Relaxed point defects in SrBaSi2P4 (I-4)

Each is one defect in a periodic cell, named by the atoms that it adds and removes. Nearby atoms may have rearranged, and its site needn't be the most stable one. Unless it was free, the lattice is the bulk crystal's, which may come from another functional.

One P vacancy (Ba6P23Si12Sr6, charge +3), relaxed in r2SCAN:
47
Lattice="-6.9682 0 7.8741 -6.9682 0 -7.8741 -3.4841 -10.4524 -3.937" pbc="T T T"
P -12.215 -9.432 -8.926
P -8.596 -4.551 -8.809
Si -10.506 -10.417 -7.86
Sr -6.972 -6.917 -7.469
P -9.441 -8.718 -6.853
Si -10.478 -6.977 -5.884
Ba -6.948 -3.477 -5.879
Ba -6.992 -10.43 -5.803
P -5.348 -0.853 -5.199
P -12.271 -8.01 -4.887
P -8.73 -5.951 -4.916
P -5.184 -8.024 -4.846
Si -13.737 -6.551 -4.173
Sr -10.365 -3.423 -4.071
Si -6.977 -6.989 -3.901
Sr -3.547 -3.471 -3.85
P -12.783 -4.976 -3.063
P -8.052 -8.729 -2.952
P -7.965 -1.779 -2.968
P -5.905 -5.275 -2.916
Ba -10.45 -0.036 -2.097
Ba -10.525 -6.948 -1.961
Si -6.953 -3.529 -1.967
Si -13.935 -3.389 -1.969
Ba -3.372 -7.021 -1.93
P -8.693 -4.55 -0.984
P -5.19 -2.496 -1.05
P -12.183 -2.414 -0.969
P -12.366 -9.358 -0.895
Sr -6.961 -7.001 -0.185
Sr -0.123 -0.136 -0.071
Sr -6.932 -0.036 -0.071
Si -10.487 -10.41 -0.008
Si -10.462 -3.527 -0.031
Si -3.451 -3.544 -0.024
P -4.533 -5.308 0.9
P -9.362 -1.742 0.868
P -9.411 -8.68 0.978
P -2.478 -1.777 1.015
P -11.455 -5.216 1.058
Ba -6.965 -3.492 1.917
Si -10.463 -7.002 1.988
Si -3.529 -0.019 1.952
Si -10.278 -0.339 2.209
P -5.284 -1.021 2.927
P -8.796 -5.986 3.157
P -8.061 -1.695 4.929

One P vacancy (Ba6P23Si12Sr6, charge +1), relaxed in r2SCAN:
47
Lattice="-6.9682 0 7.8741 -6.9682 0 -7.8741 -3.4841 -10.4524 -3.937" pbc="T T T"
P -12.225 -9.41 -8.913
P -8.602 -4.551 -8.77
Si -10.501 -10.444 -7.895
Sr -6.937 -6.951 -7.601
P -9.454 -8.686 -6.919
Ba -6.993 -10.43 -5.927
Si -10.478 -6.964 -5.892
Ba -6.96 -3.475 -5.87
P -5.267 -0.949 -5.002
P -12.215 -8.023 -4.868
P -5.216 -8.029 -4.875
P -8.721 -5.937 -4.929
Sr -10.438 -3.454 -4.01
Si -6.981 -6.981 -3.906
Si -13.905 -6.898 -3.901
P -8.051 -8.731 -2.968
P -12.87 -5.132 -3.045
P -7.997 -1.795 -2.969
P -5.897 -5.251 -2.938
Si -13.996 -10.374 -2.099
Ba -3.358 -6.999 -2
Si -13.921 -3.464 -1.97
Si -6.942 -3.516 -1.961
Ba -10.427 -0.012 -2.02
Ba -10.467 -6.925 -1.948
P -5.184 -2.463 -1.054
P -12.28 -9.357 -1.039
P -12.159 -2.441 -1.032
P -8.637 -4.536 -0.898
Si -10.515 -10.44 -0.015
Sr -6.952 -7.006 -0.011
Si -10.427 -3.48 -0.005
Si -3.453 -3.511 -0.022
Sr -0.051 -0.11 -0.043
Sr -6.972 -0.035 0.03
P -4.527 -5.26 0.933
P -9.44 -8.723 1.035
P -11.469 -5.22 0.998
P -9.432 -1.708 1.001
P -2.462 -1.747 1.002
Si -10.478 -6.984 1.998
Ba -6.972 -3.513 1.988
Si -3.525 -0.004 1.951
P -5.26 -1.028 2.949
P -8.778 -5.96 3.055
Sr -10.501 -3.404 3.867
P -8.045 -1.751 4.93

One P vacancy (Ba6P23Si12Sr6, charge -1), relaxed in r2SCAN:
47
Lattice="-6.9682 0 7.8741 -6.9682 0 -7.8741 -3.4841 -10.4524 -3.937" pbc="T T T"
P -12.217 -9.405 -8.92
P -8.587 -4.509 -8.841
Sr -6.969 -6.983 -7.792
P -9.483 -8.672 -6.957
Ba -7.052 -10.424 -5.951
Ba -13.923 -10.423 -5.868
Si -10.529 -7 -5.872
Ba -6.898 -3.496 -5.885
P -8.726 -5.944 -4.981
P -5.224 -8.028 -4.897
P -5.225 -1.032 -4.869
P -12.246 -7.977 -4.748
Sr -10.356 -3.402 -4.03
Si -7.006 -0.018 -3.957
Si -6.99 -6.968 -3.936
Si -13.962 -6.848 -3.531
P -12.789 -4.918 -3.184
P -8.063 -8.719 -2.975
P -5.877 -5.225 -3
P -7.997 -1.75 -2.886
Ba -3.298 -7.007 -2.061
Si -7.025 -10.443 -1.975
Ba -10.538 -6.914 -1.994
Si -6.92 -3.514 -1.972
Si -13.848 -3.403 -1.973
P -12.331 -9.415 -1.145
P -8.642 -4.573 -0.995
P -5.199 -2.463 -0.984
P -12.144 -2.402 -0.922
Si -10.574 -10.41 -0.038
Si -10.393 -3.519 -0.003
Si -3.44 -3.525 -0.023
Sr -0.035 -0.091 -0.036
Sr -6.999 -7.016 0.055
Sr -7.059 -0.041 0.145
P -11.486 -5.294 0.895
P -4.51 -5.315 0.854
P -9.473 -8.735 1.033
P -2.463 -1.761 1.048
P -9.418 -1.879 1.166
Si -10.643 -0.011 1.646
Si -10.465 -6.962 2.001
Ba -6.901 -3.553 1.959
P -8.713 -5.952 2.965
P -5.272 -1.008 2.975
Sr -10.388 -3.438 3.874
P -8.04 -1.684 5.007

One P vacancy (Ba6P23Si12Sr6, atomic moments summing to 0.4 μB), relaxed in r2SCAN:
47
Lattice="-6.9682 0 7.8741 -6.9682 0 -7.8741 -3.4841 -10.4524 -3.937" pbc="T T T"
P -12.213 -9.413 -8.928
P -8.596 -4.528 -8.819
Sr -6.957 -6.97 -7.698
P -9.467 -8.674 -6.955
Ba -13.92 -10.442 -5.884
Ba -7.038 -10.424 -5.937
Si -10.505 -6.986 -5.895
Ba -6.916 -3.486 -5.871
P -8.727 -5.938 -4.967
P -5.223 -8.028 -4.893
P -5.236 -1.008 -4.901
P -12.228 -7.994 -4.805
Sr -10.374 -3.419 -4.006
Si -7.009 -0.007 -3.956
Si -6.991 -6.972 -3.932
Si -13.935 -6.86 -3.741
P -12.821 -5.003 -3.127
P -8.057 -8.724 -2.969
P -5.892 -5.231 -2.983
P -7.998 -1.757 -2.907
Si -14.061 -10.436 -2.186
Ba -3.34 -6.995 -2.045
Ba -10.509 -6.925 -1.984
Si -6.929 -3.509 -1.968
Si -13.88 -3.423 -1.966
P -12.303 -9.391 -1.106
P -8.647 -4.558 -0.971
P -5.197 -2.463 -1.001
P -12.159 -2.417 -0.946
Si -10.546 -10.418 -0.019
Sr -6.983 -7.017 -0.003
Si -10.406 -3.507 -0.003
Si -3.447 -3.525 -0.022
Sr -0.064 -0.102 -0.021
Sr -7.027 -0.04 0.112
P -11.48 -5.27 0.924
P -4.519 -5.307 0.863
P -9.455 -8.726 1.036
P -2.468 -1.77 1.046
P -9.417 -1.82 1.105
Si -10.475 -6.972 1.992
Ba -6.906 -3.535 1.968
Si -3.536 -0.002 1.962
P -8.748 -5.934 2.981
P -5.263 -1.016 2.983
Sr -10.429 -3.419 3.88
P -8.04 -1.703 4.989

One P vacancy (Ba6P23Si12Sr6, charge +2, atomic moments summing to 0.4 μB), relaxed in r2SCAN:
47
Lattice="-6.9682 0 7.8741 -6.9682 0 -7.8741 -3.4841 -10.4524 -3.937" pbc="T T T"
P -12.203 -9.41 -8.933
P -8.594 -4.536 -8.806
Si -10.498 -10.409 -7.869
Sr -6.978 -6.927 -7.561
P -9.439 -8.703 -6.87
Ba -13.905 -10.441 -6.008
Si -10.499 -6.979 -5.883
Ba -6.963 -3.493 -5.889
Ba -6.995 -10.426 -5.833
P -5.317 -0.905 -5.129
P -5.205 -8.024 -4.865
P -8.731 -5.949 -4.937
P -12.245 -8.004 -4.833
Sr -10.384 -3.446 -4.007
Si -6.987 -6.984 -3.912
Si -13.891 -6.778 -3.903
Sr -3.524 -3.468 -3.919
P -12.821 -5.036 -3.082
P -7.965 -1.775 -2.979
P -8.049 -8.722 -2.941
P -5.902 -5.263 -2.941
Ba -3.342 -7.002 -2
Ba -10.518 -6.944 -1.967
Si -6.94 -3.52 -1.978
Si -13.898 -3.428 -1.97
P -5.184 -2.482 -1.056
P -8.676 -4.544 -0.99
P -12.148 -2.412 -0.997
P -12.318 -9.369 -0.922
Sr -6.961 -6.991 -0.099
Sr -0.113 -0.139 -0.089
Si -10.471 -10.437 0.01
Si -10.448 -3.532 -0.026
Si -3.449 -3.533 -0.028
Sr -6.936 -0.02 -0.034
P -4.52 -5.309 0.876
P -9.341 -1.783 0.931
P -9.428 -8.695 1.023
P -11.482 -5.231 1.007
P -2.472 -1.765 1.012
Si -10.475 -6.977 2.002
Ba -6.911 -3.547 1.964
Si -3.518 -0.008 1.955
Si -10.292 -0.285 2.156
P -8.778 -5.918 3.025
P -5.252 -1.028 2.95
P -8.039 -1.718 4.949

One P vacancy (Ba6P23Si12Sr6, charge +3), relaxed in HSE06:
47
Lattice="-6.9682 0 7.8741 -6.9682 0 -7.8741 -3.4841 -10.4524 -3.937" pbc="T T T"
P -12.213 -9.431 -8.928
P -8.604 -4.545 -8.811
Si -10.502 -10.415 -7.864
Sr -6.97 -6.911 -7.462
P -9.441 -8.713 -6.854
Si -10.474 -6.972 -5.882
Ba -6.953 -3.48 -5.877
Ba -6.996 -10.42 -5.8
P -5.352 -0.861 -5.213
P -12.266 -8.011 -4.897
P -8.723 -5.949 -4.917
P -5.177 -8.019 -4.845
Si -13.721 -6.525 -4.211
Sr -10.37 -3.425 -4.069
Si -6.974 -6.989 -3.901
Sr -3.541 -3.481 -3.836
P -12.78 -4.978 -3.057
P -8.049 -8.729 -2.955
P -7.964 -1.777 -2.977
P -5.909 -5.272 -2.914
Ba -10.448 -0.041 -2.125
Ba -10.518 -6.952 -1.954
Si -6.955 -3.525 -1.969
Si -13.938 -3.387 -1.973
Ba -3.407 -6.998 -1.91
P -5.188 -2.495 -1.056
P -8.693 -4.547 -0.982
P -12.18 -2.415 -0.974
P -12.36 -9.361 -0.888
Sr -6.959 -6.999 -0.18
Sr -0.137 -0.151 -0.083
Sr -6.926 -0.035 -0.072
Si -10.486 -10.416 -0.009
Si -10.465 -3.533 -0.026
Si -3.458 -3.543 -0.02
P -4.54 -5.303 0.912
P -9.36 -1.753 0.871
P -9.406 -8.691 0.981
P -2.481 -1.78 1.02
P -11.457 -5.22 1.066
Ba -6.973 -3.493 1.925
Si -10.454 -7.004 1.985
Si -3.529 -0.018 1.951
Si -10.267 -0.366 2.237
P -5.282 -1.023 2.925
P -8.793 -5.976 3.16
P -8.067 -1.695 4.924

One P vacancy (Ba6P23Si12Sr6, charge +2, atomic moments summing to 0.4 μB), relaxed in HSE06:
47
Lattice="-6.9682 0 7.8741 -6.9682 0 -7.8741 -3.4841 -10.4524 -3.937" pbc="T T T"
P -12.199 -9.408 -8.934
P -8.599 -4.529 -8.814
Si -10.493 -10.406 -7.869
Sr -6.976 -6.918 -7.564
P -9.435 -8.697 -6.876
Si -10.497 -6.976 -5.884
Ba -6.965 -3.494 -5.885
Ba -6.999 -10.421 -5.826
P -5.325 -0.91 -5.151
P -5.201 -8.019 -4.864
P -8.724 -5.948 -4.942
P -12.241 -7.998 -4.833
Sr -10.383 -3.443 -4.003
Si -6.986 -6.984 -3.913
Si -13.892 -6.768 -3.903
Sr -3.517 -3.478 -3.905
P -12.816 -5.029 -3.082
P -7.962 -1.77 -2.98
P -8.048 -8.723 -2.945
P -5.905 -5.26 -2.942
Ba -10.417 0.001 -2.097
Ba -3.369 -6.984 -1.997
Ba -10.516 -6.945 -1.966
Si -6.943 -3.518 -1.979
Si -13.899 -3.424 -1.976
P -5.181 -2.482 -1.064
P -8.682 -4.544 -0.996
P -12.147 -2.407 -1
P -12.317 -9.372 -0.916
Sr -6.962 -6.985 -0.101
Sr -0.128 -0.15 -0.101
Si -10.47 -10.434 0.013
Si -10.456 -3.54 -0.027
Si -3.452 -3.532 -0.028
Sr -6.939 -0.021 -0.032
P -4.521 -5.306 0.876
P -9.337 -1.801 0.933
P -9.421 -8.699 1.028
P -11.486 -5.237 1.01
P -2.475 -1.768 1.018
Si -10.469 -6.977 2
Ba -6.908 -3.552 1.979
Si -3.517 -0.007 1.956
Si -10.27 -0.339 2.205
P -5.254 -1.024 2.95
P -8.775 -5.906 3.018
P -8.044 -1.711 4.948

One P vacancy (Ba6P23Si12Sr6, charge +1), relaxed in HSE06:
47
Lattice="-6.9682 0 7.8741 -6.9682 0 -7.8741 -3.4841 -10.4524 -3.937" pbc="T T T"
P -12.217 -9.41 -8.918
P -8.61 -4.546 -8.774
Si -10.495 -10.449 -7.899
Sr -6.932 -6.945 -7.601
P -9.452 -8.688 -6.928
Ba -7 -10.432 -5.927
Si -10.473 -6.964 -5.9
Ba -6.96 -3.474 -5.863
P -5.261 -0.955 -5.005
P -12.207 -8.023 -4.871
P -5.209 -8.028 -4.874
P -8.717 -5.939 -4.935
Sr -10.436 -3.453 -4.005
Sr -3.535 -3.401 -3.996
Si -6.978 -6.98 -3.911
Si -13.893 -6.884 -3.925
P -8.045 -8.73 -2.97
P -12.869 -5.138 -3.034
P -7.996 -1.795 -2.975
P -5.899 -5.249 -2.938
Si -14.001 -10.364 -2.111
Ba -3.387 -6.977 -1.99
Si -13.927 -3.463 -1.973
Si -6.946 -3.514 -1.963
Ba -10.423 -0.024 -2.024
Ba -10.466 -6.932 -1.946
P -5.186 -2.465 -1.054
P -12.276 -9.363 -1.045
P -12.164 -2.448 -1.028
P -8.644 -4.534 -0.903
Si -10.515 -10.439 -0.012
Sr -6.95 -7.003 -0.029
Si -10.428 -3.477 0.001
Si -3.46 -3.512 -0.018
Sr -0.065 -0.126 -0.034
Sr -6.967 -0.032 0.038
P -4.53 -5.261 0.935
P -9.434 -8.729 1.042
P -11.465 -5.219 1.005
P -2.468 -1.754 1.013
P -9.434 -1.707 1.007
Si -10.472 -6.986 1.994
Ba -6.975 -3.518 1.995
Si -3.523 -0.004 1.955
P -5.26 -1.026 2.953
P -8.778 -5.957 3.064
P -8.046 -1.75 4.926

One P vacancy (Ba6P23Si12Sr6, atomic moments summing to 0.4 μB), relaxed in HSE06:
47
Lattice="-6.9682 0 7.8741 -6.9682 0 -7.8741 -3.4841 -10.4524 -3.937" pbc="T T T"
P -12.204 -9.411 -8.932
P -8.598 -4.527 -8.821
Sr -6.95 -6.967 -7.694
P -9.462 -8.675 -6.959
Ba -7.037 -10.431 -5.935
Si -10.499 -6.985 -5.898
Ba -6.923 -3.488 -5.87
P -8.72 -5.943 -4.97
P -5.216 -8.029 -4.889
P -5.232 -1.013 -4.903
P -12.228 -7.983 -4.807
Sr -10.375 -3.417 -4.001
Si -7.004 -0.01 -3.958
Si -6.986 -6.974 -3.93
Si -13.933 -6.845 -3.759
P -12.819 -5.007 -3.12
P -8.052 -8.725 -2.969
P -5.893 -5.233 -2.979
P -7.996 -1.759 -2.913
Si -14.076 -10.428 -2.21
Ba -3.362 -6.976 -2.039
Ba -10.512 -6.93 -1.985
Si -6.934 -3.511 -1.967
Si -13.884 -3.422 -1.968
Ba -10.433 0 -1.945
P -12.304 -9.404 -1.119
P -8.653 -4.558 -0.97
P -5.197 -2.466 -1.003
P -12.158 -2.423 -0.947
Si -10.547 -10.417 -0.02
Sr -6.977 -7.012 -0.013
Si -10.407 -3.506 0.004
Si -3.447 -3.524 -0.021
Sr -0.069 -0.115 -0.012
Sr -7.023 -0.034 0.112
P -11.48 -5.268 0.931
P -4.517 -5.301 0.871
P -9.449 -8.733 1.043
P -2.471 -1.77 1.047
P -9.42 -1.821 1.112
Si -10.472 -6.975 1.988
Ba -6.916 -3.543 1.985
Si -3.532 0 1.966
P -8.752 -5.927 2.985
P -5.262 -1.012 2.983
Sr -10.431 -3.411 3.881
P -8.039 -1.706 4.98

One P vacancy (Ba6P23Si12Sr6, charge -1), relaxed in HSE06:
47
Lattice="-6.9682 0 7.8741 -6.9682 0 -7.8741 -3.4841 -10.4524 -3.937" pbc="T T T"
P -12.207 -9.406 -8.926
P -8.587 -4.503 -8.85
Sr -6.966 -6.98 -7.806
P -9.48 -8.67 -6.963
Ba -13.917 -10.43 -5.857
Ba -7.05 -10.425 -5.945
Si -10.53 -7.002 -5.872
Ba -6.902 -3.501 -5.881
P -8.724 -5.949 -4.987
P -5.217 -8.025 -4.894
P -5.219 -1.035 -4.866
P -12.252 -7.963 -4.74
Sr -10.354 -3.398 -4.025
Si -7.002 -0.02 -3.958
Si -6.988 -6.97 -3.94
Si -13.974 -6.848 -3.518
P -12.789 -4.923 -3.188
P -8.058 -8.717 -2.973
P -5.883 -5.225 -3
P -7.997 -1.747 -2.885
Ba -3.318 -6.984 -2.064
Si -7.022 -10.442 -1.972
Ba -10.543 -6.921 -2.008
Si -6.924 -3.513 -1.971
Si -13.843 -3.402 -1.977
P -12.331 -9.424 -1.163
P -8.65 -4.573 -1
P -5.199 -2.465 -0.984
P -12.143 -2.404 -0.915
Si -10.576 -10.406 -0.039
Sr -6.995 -7.009 0.047
Si -10.392 -3.521 0.004
Si -3.438 -3.524 -0.025
Sr -0.051 -0.103 -0.026
Sr -7.057 -0.033 0.15
P -11.488 -5.298 0.891
P -4.504 -5.314 0.854
P -9.469 -8.74 1.042
P -2.467 -1.764 1.052
P -9.42 -1.882 1.174
Si -10.651 -0.013 1.633
Si -10.461 -6.961 1.997
Ba -6.9 -3.562 1.971
P -8.71 -5.948 2.963
P -5.273 -1.001 2.978
Sr -10.385 -3.435 3.879
P -8.032 -1.684 5.004
